Relaxed structures from a DFT study of these cases:
- methoxo(methyl)bis(methylcyclopentadienyl)hafnium adsorbed on a full inhibitor layer of acetic acid (bound by AcOH → C2H3O2* + ½ H2; 7.4 per nm²) on bare W(110)
- the reaction Hf(MeCp)2Me(OMe) → C14H19HfO* + H* (by C-H scission; Hf(MeCp)2Me(OMe) = methoxo(methyl)bis(methylcyclopentadienyl)hafnium) at a full inhibitor layer of acetic acid (bound by AcOH → C2H3O2* + ½ H2; 7.4 per nm²) on bare W(110)
- the reaction Hf(MeCp)2Me(OMe) → Hf(MeCp)2(OMe)* + Me* (Hf(MeCp)2Me(OMe) = methoxo(methyl)bis(methylcyclopentadienyl)hafnium) at a full inhibitor layer of acetic acid (bound by AcOH → C2H3O2* + ½ H2; 7.4 per nm²) on bare W(110)
- the reaction [C2H3O2]* + Hf(MeCp)2Me(OMe) → Me* + [C2H3O2]Hf(MeCp)2(OMe)* (Hf(MeCp)2Me(OMe) = methoxo(methyl)bis(methylcyclopentadienyl)hafnium) at a full inhibitor layer of acetic acid (bound by AcOH → C2H3O2* + ½ H2; 7.4 per nm²) on bare W(110)
- methoxo(methyl)bis(methylcyclopentadienyl)hafnium adsorbed on a full inhibitor layer of acetic acid (bound by AcOH → C2H3O2* + ½ H2; 7.4 per nm²), less one molecule per cell, on bare W(110)
- the reaction Hf(MeCp)2Me(OMe) → C14H19HfO* + H* (by C-H scission; Hf(MeCp)2Me(OMe) = methoxo(methyl)bis(methylcyclopentadienyl)hafnium) at a full inhibitor layer of acetic acid (bound by AcOH → C2H3O2* + ½ H2; 7.4 per nm²), less one molecule per cell, on bare W(110)
- the reaction Hf(MeCp)2Me(OMe) → Hf(MeCp)2(OMe)* + Me* (Hf(MeCp)2Me(OMe) = methoxo(methyl)bis(methylcyclopentadienyl)hafnium) at a full inhibitor layer of acetic acid (bound by AcOH → C2H3O2* + ½ H2; 7.4 per nm²), less one molecule per cell, on bare W(110)
- the reaction [C2H3O2]* + Hf(MeCp)2Me(OMe) → Me* + [C2H3O2]Hf(MeCp)2(OMe)* (Hf(MeCp)2Me(OMe) = methoxo(methyl)bis(methylcyclopentadienyl)hafnium) at a full inhibitor layer of acetic acid (bound by AcOH → C2H3O2* + ½ H2; 7.4 per nm²), less one molecule per cell, on bare W(110)

They can include metastable forms and reference structures, such as a clean host or a free molecule. Learned potentials proposed many of the starting structures, and made any amorphous part.

A slab (C20H30O20W84), relaxed in r2SCAN+rVV10 with the first 42 atoms held:
154
Lattice="12.9382 0 0 -5.9863 11.47 0 0 0 25" pbc="T T F"
W 3.862 0.273 6
W 11.586 0.819 6
W 6.373 1.365 6
W 1.159 1.912 6
W 8.883 2.458 6
W 3.669 3.004 6
W -1.545 3.55 6
W 6.179 4.096 6
W 0.965 4.643 6
W 8.69 5.189 6
W 3.476 5.735 6
W -1.738 6.281 6
W 5.986 6.827 6
W 0.772 7.374 6
W 8.497 7.92 6
W 3.283 8.466 6
W -1.931 9.012 6
W 5.793 9.558 6
W 0.579 10.104 6
W -4.635 10.651 6
W 3.09 11.197 6
W 0 0 8.235
W 7.724 0.546 8.235
W 2.51 1.092 8.235
W 10.235 1.639 8.235
W 5.021 2.185 8.235
W -0.193 2.731 8.235
W 7.531 3.277 8.235
W 2.317 3.823 8.235
W 10.042 4.37 8.235
W 4.828 4.916 8.235
W -0.386 5.462 8.235
W 7.338 6.008 8.235
W 2.124 6.554 8.235
W -3.09 7.101 8.235
W 4.635 7.647 8.235
W -0.579 8.193 8.235
W 7.145 8.739 8.235
W 1.931 9.285 8.235
W -3.283 9.832 8.235
W 4.441 10.378 8.235
W -0.772 10.924 8.235
W 3.858 0.273 10.469
W 11.591 0.817 10.469
W 6.375 1.364 10.484
W 1.156 1.919 10.472
W 8.887 2.456 10.467
W 3.67 3.005 10.459
W -1.552 3.548 10.467
W 6.18 4.088 10.467
W 0.967 4.639 10.468
W 8.684 5.19 10.462
W 3.478 5.735 10.468
W -1.736 6.283 10.463
W 5.973 6.812 10.45
W 0.771 7.37 10.479
W 8.495 7.923 10.457
W 3.278 8.465 10.464
W -1.929 9.015 10.453
W 5.798 9.561 10.463
W 0.578 10.109 10.465
W -4.62 10.671 10.455
W 3.093 11.194 10.458
W 7.154 8.748 12.536
W 12.93 0 12.679
W 7.735 0.534 12.685
W 2.528 1.079 12.681
W 10.219 1.647 12.677
W 5.012 2.198 12.685
W -0.18 2.723 12.677
W 7.512 3.292 12.674
W 2.316 3.837 12.688
W 10.036 4.359 12.67
W 4.812 4.936 12.679
W -0.414 5.468 12.665
W 7.346 6.012 12.657
W 2.117 6.551 12.673
W -3.108 7.113 12.656
W 4.677 7.653 12.663
W -0.591 8.192 12.681
W 1.957 9.268 12.665
W -3.292 9.83 12.685
W 4.449 10.368 12.683
W -0.756 10.901 12.664
O 10.248 1.898 14.749
O 7.295 3.227 14.747
O 4.885 5.227 14.749
O -0.465 5.682 14.736
O -3.292 7.006 14.735
O 1.973 9.035 14.737
O -0.553 10.966 14.728
O 7.499 0.339 14.773
O 2.52 0.819 14.76
O 5.23 2.386 14.767
O 0.035 2.862 14.758
O 2.098 3.714 14.755
O 10 4.115 14.757
O 7.537 6.294 14.759
O 2.144 6.812 14.768
O 4.798 7.458 14.768
O -0.658 7.905 14.765
O -3.291 10.064 14.761
O 4.626 10.506 14.752
O 6.724 11.265 14.778
C 10.117 3.005 15.35
C 8.579 6.713 15.343
C -0.638 6.779 15.343
C 2.106 7.938 15.348
C 0.498 11.313 15.343
C 6.243 2.866 15.353
C 1.07 3.286 15.353
C 4.886 6.338 15.353
C 5.655 10.91 15.361
C -3.352 11.178 15.357
C 6.229 3.011 16.842
C 10.093 2.97 16.846
C 1.068 3.269 16.849
C 5.019 6.304 16.843
C -0.832 6.705 16.826
C 8.524 6.93 16.825
C 2.237 8.004 16.838
C 0.498 11.104 16.825
C 5.616 10.921 16.858
C -3.308 11.172 16.853
H -1.648 6.011 17.032
H 0.147 10.092 17.024
H 6.655 3.976 17.11
H 6.009 5.927 17.09
H 7.659 7.55 17.062
H 3.058 8.681 17.082
H 3.007 0.669 17.228
H 0.938 2.241 17.194
H 9.28 2.318 17.172
H 11.028 2.541 17.209
H 5.216 2.92 17.23
H 2.002 3.671 17.237
H 0.224 3.854 17.217
H -3.51 7.42 17.171
H -1.063 7.685 17.239
H 5.925 9.938 17.23
H -2.644 10.379 17.197
H -4.312 10.965 17.235
H 4.599 11.112 17.197
H 1.491 11.253 17.245
H 12.285 0.201 17.255
H 5.771 0.315 17.293
H 6.863 2.244 17.291
H 9.956 3.967 17.258
H 4.288 5.613 17.264
H 8.399 5.975 17.342
H 0.067 6.305 17.298
H 2.416 7.021 17.262
H 4.896 7.295 17.273
H 1.331 8.426 17.271

A slab (C34H50HfO21W84), relaxed in r2SCAN+rVV10 with the first 42 atoms held:
190
Lattice="12.9382 0 0 -5.9863 11.47 0 0 0 30" pbc="T T F"
W 3.862 0.273 6
W 11.586 0.819 6
W 6.373 1.365 6
W 1.159 1.912 6
W 8.883 2.458 6
W 3.669 3.004 6
W -1.545 3.55 6
W 6.179 4.096 6
W 0.965 4.643 6
W 8.69 5.189 6
W 3.476 5.735 6
W -1.738 6.281 6
W 5.986 6.827 6
W 0.772 7.374 6
W 8.497 7.92 6
W 3.283 8.466 6
W -1.931 9.012 6
W 5.793 9.558 6
W 0.579 10.104 6
W -4.635 10.651 6
W 3.09 11.197 6
W 0 0 8.235
W 7.724 0.546 8.235
W 2.51 1.092 8.235
W 10.235 1.639 8.235
W 5.021 2.185 8.235
W -0.193 2.731 8.235
W 7.531 3.277 8.235
W 2.317 3.823 8.235
W 10.042 4.37 8.235
W 4.828 4.916 8.235
W -0.386 5.462 8.235
W 7.338 6.008 8.235
W 2.124 6.554 8.235
W -3.09 7.101 8.235
W 4.635 7.647 8.235
W -0.579 8.193 8.235
W 7.145 8.739 8.235
W 1.931 9.285 8.235
W -3.283 9.832 8.235
W 4.441 10.378 8.235
W -0.772 10.924 8.235
W 5.973 6.812 10.444
W 3.092 11.194 10.448
W 3.858 0.27 10.474
W 11.595 0.816 10.465
W 6.375 1.365 10.483
W 1.157 1.921 10.465
W 8.888 2.455 10.46
W 3.672 3.008 10.452
W -1.55 3.55 10.463
W 6.181 4.086 10.464
W 0.968 4.644 10.463
W 8.685 5.185 10.46
W 3.477 5.736 10.467
W -1.736 6.287 10.467
W 0.768 7.375 10.479
W 8.495 7.919 10.468
W 3.278 8.467 10.458
W -1.938 9.02 10.474
W 5.791 9.561 10.454
W 0.573 10.11 10.469
W -4.622 10.661 10.474
W 7.165 8.711 12.564
W -0.016 0.032 12.68
W 7.756 0.541 12.676
W 2.513 1.103 12.658
W 10.227 1.632 12.658
W 5.018 2.207 12.683
W -0.171 2.735 12.671
W 7.517 3.282 12.677
W 2.319 3.857 12.685
W 10.045 4.341 12.669
W 4.808 4.928 12.677
W -0.407 5.479 12.666
W 7.352 5.996 12.651
W 2.112 6.559 12.673
W -3.09 7.083 12.669
W 4.703 7.659 12.656
W -0.598 8.195 12.693
W 1.962 9.272 12.654
W 4.458 10.36 12.672
W -0.746 10.901 12.671
W -3.307 9.842 12.771
H -4.693 9.217 13.914
O 2.536 0.991 14.714
O 10.296 1.848 14.728
O 0.052 2.885 14.745
O 2.101 3.76 14.74
O 4.885 5.225 14.743
O -0.445 5.69 14.736
O 7.546 6.163 14.72
O 4.821 7.453 14.745
O 1.993 9.055 14.72
O 4.646 10.478 14.723
O -0.459 10.985 14.729
O 7.584 0.36 14.752
O 5.235 2.38 14.759
O 7.303 3.211 14.752
O 10.055 4.061 14.751
O -3.279 6.848 14.762
O 2.167 6.835 14.762
O -0.65 7.91 14.772
O -3.034 10.28 14.841
O 6.699 11.349 14.777
C 10.221 2.953 15.341
C 1.084 3.313 15.345
C 4.908 6.339 15.344
C 8.633 6.386 15.338
C 2.148 7.964 15.341
C 5.645 10.94 15.349
C 0.599 11.318 15.338
C 6.25 2.845 15.355
C -0.604 6.785 15.352
C -3.13 11.419 15.369
C 3.148 0.146 16.815
C 10.338 2.916 16.831
C 6.231 2.965 16.846
C 1.099 3.277 16.838
H 8.491 4.942 16.846
C 8.673 6.015 16.781
C 5.069 6.326 16.829
C -0.713 6.723 16.842
C 2.343 8.048 16.821
C 5.545 10.962 16.839
C 0.646 11.078 16.813
H 3.675 1.095 16.922
H 7.716 9.612 16.924
H 3.196 8.701 17.013
H -3.583 8.79 17.017
H 0.215 10.098 17.012
H 11.176 2.278 17.105
H 6.479 3.987 17.126
H -1.351 5.885 17.117
H 6.048 5.916 17.063
H 4.619 11.466 17.121
H 0.996 2.243 17.175
H 5.255 2.706 17.248
H 2.03 3.691 17.22
H 0.249 3.839 17.228
H 10.475 3.911 17.243
H 9.628 6.261 17.23
H 5.006 7.326 17.247
H -1.114 7.654 17.241
H 5.481 9.932 17.197
H -2.248 10.792 17.203
H 1.669 11.132 17.18
H 6.015 0.336 17.34
H 6.997 2.32 17.278
H 9.431 2.475 17.254
H 4.323 5.67 17.281
H 0.27 6.53 17.275
H 7.898 6.545 17.329
H 2.515 7.068 17.254
H 1.475 8.508 17.289
H 6.403 11.447 17.298
H 2.22 0.198 17.392
C -4.511 9.051 17.508
C 8.168 8.644 18.812
H -0.347 1.771 19.144
H -1.372 9.65 19.231
H 3.885 0.769 19.252
H 6.114 9.434 19.296
H -2.863 7.627 19.406
C 6.995 8.905 19.626
H 11.835 0.282 19.746
C -3.85 7.959 19.69
O 0.974 0.325 19.767
C -0.256 0.97 19.89
C 3.952 0.12 20.111
C -1.677 10.219 20.098
Hf -4.114 10.261 20.626
H -0.367 1.422 20.884
C 7.189 8.345 20.903
C 8.481 7.774 20.952
H 2.415 2.244 21.195
C 3.615 0.488 21.431
C -1.769 9.738 21.427
H 6.487 8.377 21.72
H 8.921 7.288 21.81
H -1.572 8.728 21.753
C 3.171 1.842 21.874
H 4.011 2.542 21.892
C -2.21 10.803 22.24
H 6.664 10.716 22.361
C -5.194 10.724 22.551
H 1.044 0.258 22.91
H 2.747 1.811 22.877
H -2.407 10.754 23.3
H -5.012 10.029 23.377

A slab (C34H50HfO21W84), relaxed in r2SCAN+rVV10 with the first 42 atoms held:
190
Lattice="12.9382 0 0 -5.9863 11.47 0 0 0 30" pbc="T T F"
W 3.862 0.273 6
W 11.586 0.819 6
W 6.373 1.365 6
W 1.159 1.912 6
W 8.883 2.458 6
W 3.669 3.004 6
W -1.545 3.55 6
W 6.179 4.096 6
W 0.965 4.643 6
W 8.69 5.189 6
W 3.476 5.735 6
W -1.738 6.281 6
W 5.986 6.827 6
W 0.772 7.374 6
W 8.497 7.92 6
W 3.283 8.466 6
W -1.931 9.012 6
W 5.793 9.558 6
W 0.579 10.104 6
W -4.635 10.651 6
W 3.09 11.197 6
W 0 0 8.235
W 7.724 0.546 8.235
W 2.51 1.092 8.235
W 10.235 1.639 8.235
W 5.021 2.185 8.235
W -0.193 2.731 8.235
W 7.531 3.277 8.235
W 2.317 3.823 8.235
W 10.042 4.37 8.235
W 4.828 4.916 8.235
W -0.386 5.462 8.235
W 7.338 6.008 8.235
W 2.124 6.554 8.235
W -3.09 7.101 8.235
W 4.635 7.647 8.235
W -0.579 8.193 8.235
W 7.145 8.739 8.235
W 1.931 9.285 8.235
W -3.283 9.832 8.235
W 4.441 10.378 8.235
W -0.772 10.924 8.235
W 5.969 6.805 10.442
W 3.86 0.278 10.472
W 11.596 0.817 10.472
W 6.378 1.366 10.484
W 1.158 1.921 10.477
W 8.89 2.457 10.463
W 3.672 3.008 10.456
W -1.549 3.551 10.465
W 6.181 4.087 10.468
W 0.968 4.641 10.469
W 8.684 5.189 10.46
W 3.475 5.734 10.468
W -1.736 6.286 10.462
W 0.77 7.373 10.478
W 8.493 7.919 10.457
W 3.277 8.465 10.463
W -1.93 9.019 10.457
W 5.797 9.558 10.465
W 0.577 10.112 10.465
W -4.619 10.67 10.463
W 3.097 11.193 10.457
W 7.135 8.711 12.533
W 12.909 0.034 12.7
W 7.75 0.541 12.682
W 2.544 1.107 12.675
W 10.226 1.648 12.666
W 5.021 2.205 12.694
W -0.175 2.738 12.681
W 7.516 3.29 12.675
W 2.32 3.85 12.698
W 10.036 4.361 12.67
W 4.808 4.931 12.68
W -0.417 5.481 12.668
W 7.348 6.014 12.657
W 2.107 6.554 12.676
W -3.111 7.104 12.657
W 4.682 7.655 12.663
W -0.596 8.197 12.677
W 1.958 9.27 12.665
W -3.255 9.836 12.7
W 4.444 10.361 12.69
W -0.746 10.91 12.668
H -5.01 10.023 13.545
O 2.538 0.854 14.744
O 10.245 1.898 14.735
O 7.307 3.23 14.742
O 9.998 4.114 14.75
O 4.884 5.226 14.746
O -0.477 5.701 14.737
O -3.302 7.005 14.735
O 1.972 9.04 14.733
O 4.619 10.513 14.749
O -0.506 10.982 14.729
O 7.543 0.351 14.764
O 5.243 2.39 14.771
O 0.036 2.896 14.754
O 2.1 3.736 14.756
O 7.533 6.284 14.751
O 2.14 6.819 14.763
O 4.792 7.455 14.762
O -0.666 7.922 14.761
O -3.129 10.113 14.792
O 6.646 11.444 14.82
C 10.116 3.002 15.343
C 8.571 6.706 15.344
C -0.654 6.798 15.344
C 2.102 7.944 15.349
C 0.55 11.318 15.343
C 6.259 2.869 15.357
C 1.068 3.318 15.358
C 4.881 6.337 15.353
C 5.61 10.985 15.38
C -3.241 11.235 15.36
C 6.255 3.018 16.845
C 10.113 2.962 16.835
C 5.006 6.306 16.843
C -0.86 6.731 16.824
C 8.511 6.916 16.824
C 2.226 8.006 16.838
C 0.573 11.097 16.822
C -3.106 11.306 16.843
C 1.059 3.326 16.853
C 5.547 10.944 16.873
H -1.663 6.022 17.029
H 0.106 10.135 17.033
H 3.637 0.584 17.082
H 6.626 4.008 17.103
H 5.994 5.929 17.099
H 7.63 7.51 17.073
H 3.055 8.67 17.09
H 9.36 2.249 17.177
H 0.908 2.314 17.237
H 11.083 2.6 17.179
H 1.996 3.727 17.235
H 0.224 3.936 17.203
H -3.539 7.43 17.177
H -1.114 7.71 17.226
H 5.643 9.902 17.193
H -2.821 10.338 17.246
H 1.591 11.125 17.204
H 4.57 11.298 17.205
H 12.327 0.062 17.33
H 1.941 0.163 17.295
H 5.962 0.39 17.324
H 6.945 2.298 17.288
H 5.258 2.871 17.254
H 9.915 3.945 17.258
H 4.274 5.614 17.262
H 8.414 5.957 17.341
H 0.041 6.354 17.31
H 2.39 7.02 17.262
H 4.885 7.295 17.276
H 1.324 8.441 17.266
H 7.742 9.73 18.36
H 3.232 2.005 18.772
H -2.708 9.198 19.218
H -0.801 2.624 19.252
H 11.421 1 19.378
C -4.904 9.55 19.383
H -1.369 11.243 19.372
H 5.219 9.876 19.582
O 0.516 1.12 19.721
C 3.47 1.644 19.762
C -0.762 1.673 19.801
C -3.592 9.277 19.833
C 4.17 0.455 20.078
H 1.642 3.671 20.196
C 7.13 9.498 20.507
C 5.753 9.687 20.503
Hf 1.78 0.051 20.76
H 11.897 1.87 20.843
C 3.054 2.262 20.962
C 2.288 3.538 21.066
H 2.963 4.397 21.121
C -3.636 9.098 21.238
H 5.187 9.657 21.423
C 4.197 0.336 21.488
C 7.974 9.279 21.663
H -2.79 8.885 21.874
C 3.498 1.439 22.028
H 1.66 3.557 21.958
H -1.328 11.009 22.051
H 12.659 0.16 22.652
C 0.744 0.549 22.691
H 7.615 9.203 22.677
H 0.677 1.637 22.808
H 3.328 1.63 23.077
H 1.207 0.156 23.601

A slab (C20H30O20W84), relaxed in r2SCAN+rVV10 with the first 42 atoms held:
154
Lattice="12.9382 0 0 -5.9863 11.47 0 0 0 25" pbc="T T F"
W 3.862 0.273 6
W 11.586 0.819 6
W 6.373 1.365 6
W 1.159 1.912 6
W 8.883 2.458 6
W 3.669 3.004 6
W -1.545 3.55 6
W 6.179 4.096 6
W 0.965 4.643 6
W 8.69 5.189 6
W 3.476 5.735 6
W -1.738 6.281 6
W 5.986 6.827 6
W 0.772 7.374 6
W 8.497 7.92 6
W 3.283 8.466 6
W -1.931 9.012 6
W 5.793 9.558 6
W 0.579 10.104 6
W -4.635 10.651 6
W 3.09 11.197 6
W 0 0 8.235
W 7.724 0.546 8.235
W 2.51 1.092 8.235
W 10.235 1.639 8.235
W 5.021 2.185 8.235
W -0.193 2.731 8.235
W 7.531 3.277 8.235
W 2.317 3.823 8.235
W 10.042 4.37 8.235
W 4.828 4.916 8.235
W -0.386 5.462 8.235
W 7.338 6.008 8.235
W 2.124 6.554 8.235
W -3.09 7.101 8.235
W 4.635 7.647 8.235
W -0.579 8.193 8.235
W 7.145 8.739 8.235
W 1.931 9.285 8.235
W -3.283 9.832 8.235
W 4.441 10.378 8.235
W -0.772 10.924 8.235
W 3.859 0.274 10.468
W 11.591 0.816 10.47
W 6.375 1.365 10.484
W 1.157 1.919 10.471
W 8.887 2.457 10.466
W 3.67 3.005 10.458
W -1.552 3.548 10.467
W 6.179 4.089 10.468
W 0.967 4.639 10.468
W 8.684 5.19 10.462
W 3.477 5.734 10.468
W -1.735 6.283 10.464
W 5.973 6.812 10.45
W 0.772 7.37 10.479
W 8.495 7.923 10.457
W 3.278 8.466 10.464
W -1.928 9.013 10.453
W 5.798 9.561 10.463
W 0.578 10.109 10.465
W -4.618 10.671 10.456
W 3.093 11.194 10.458
W 7.154 8.75 12.535
W 12.929 0.001 12.679
W 7.736 0.535 12.684
W 2.53 1.081 12.679
W 10.219 1.647 12.675
W 5.013 2.199 12.687
W -0.178 2.726 12.68
W 7.512 3.293 12.673
W 2.316 3.836 12.689
W 10.036 4.36 12.671
W 4.811 4.934 12.678
W -0.414 5.468 12.666
W 7.346 6.013 12.658
W 2.117 6.552 12.672
W -3.109 7.114 12.655
W 4.678 7.653 12.663
W -0.591 8.192 12.682
W 1.956 9.268 12.666
W -3.291 9.831 12.685
W 4.448 10.365 12.683
W -0.757 10.901 12.663
O 10.247 1.897 14.748
O 7.299 3.228 14.746
O 4.886 5.225 14.748
O -0.468 5.682 14.737
O -3.293 7.007 14.736
O 1.972 9.033 14.738
O -0.554 10.967 14.728
O 7.499 0.338 14.773
O 2.517 0.822 14.758
O 5.234 2.383 14.769
O 0.039 2.861 14.762
O 2.101 3.714 14.754
O 9.995 4.115 14.757
O 7.536 6.293 14.759
O 2.145 6.81 14.768
O 4.797 7.457 14.766
O -0.66 7.905 14.766
O -3.296 10.066 14.762
O 4.623 10.506 14.751
O 6.721 11.265 14.777
C 10.104 3.003 15.349
C 8.579 6.712 15.343
C -0.642 6.779 15.344
C 2.106 7.936 15.349
C 0.498 11.312 15.343
C 6.249 2.862 15.353
C 1.077 3.284 15.354
C 4.888 6.337 15.352
C 5.651 10.912 15.36
C -3.358 11.181 15.357
C 6.243 3.001 16.843
C 10.074 2.968 16.845
C 5.025 6.306 16.842
C -0.841 6.704 16.827
C 8.521 6.932 16.825
C 2.239 8.001 16.839
C 0.497 11.102 16.825
C 1.082 3.264 16.85
C 5.613 10.929 16.857
C -3.323 11.185 16.853
H -1.641 5.99 17.03
H 0.138 10.092 17.023
H 6.647 3.975 17.112
H 6.014 5.922 17.087
H 7.666 7.569 17.058
H 3.07 8.667 17.081
H 12.209 0.275 17.242
H 3.071 0.656 17.219
H 0.904 2.244 17.196
H 9.394 2.181 17.173
H 11.073 2.718 17.212
H 5.236 2.886 17.239
H 2.036 3.621 17.232
H 0.271 3.892 17.224
H -3.506 7.406 17.174
H -1.095 7.68 17.236
H 6.022 9.987 17.238
H -2.735 10.341 17.212
H 4.585 11.025 17.2
H -4.344 11.076 17.229
H 1.491 11.243 17.245
H 5.775 0.318 17.294
H 6.901 2.249 17.282
H 9.765 3.928 17.251
H 4.291 5.62 17.267
H 8.375 5.981 17.343
H 0.065 6.328 17.303
H 2.408 7.015 17.262
H 4.911 7.298 17.269
H 1.34 8.434 17.272
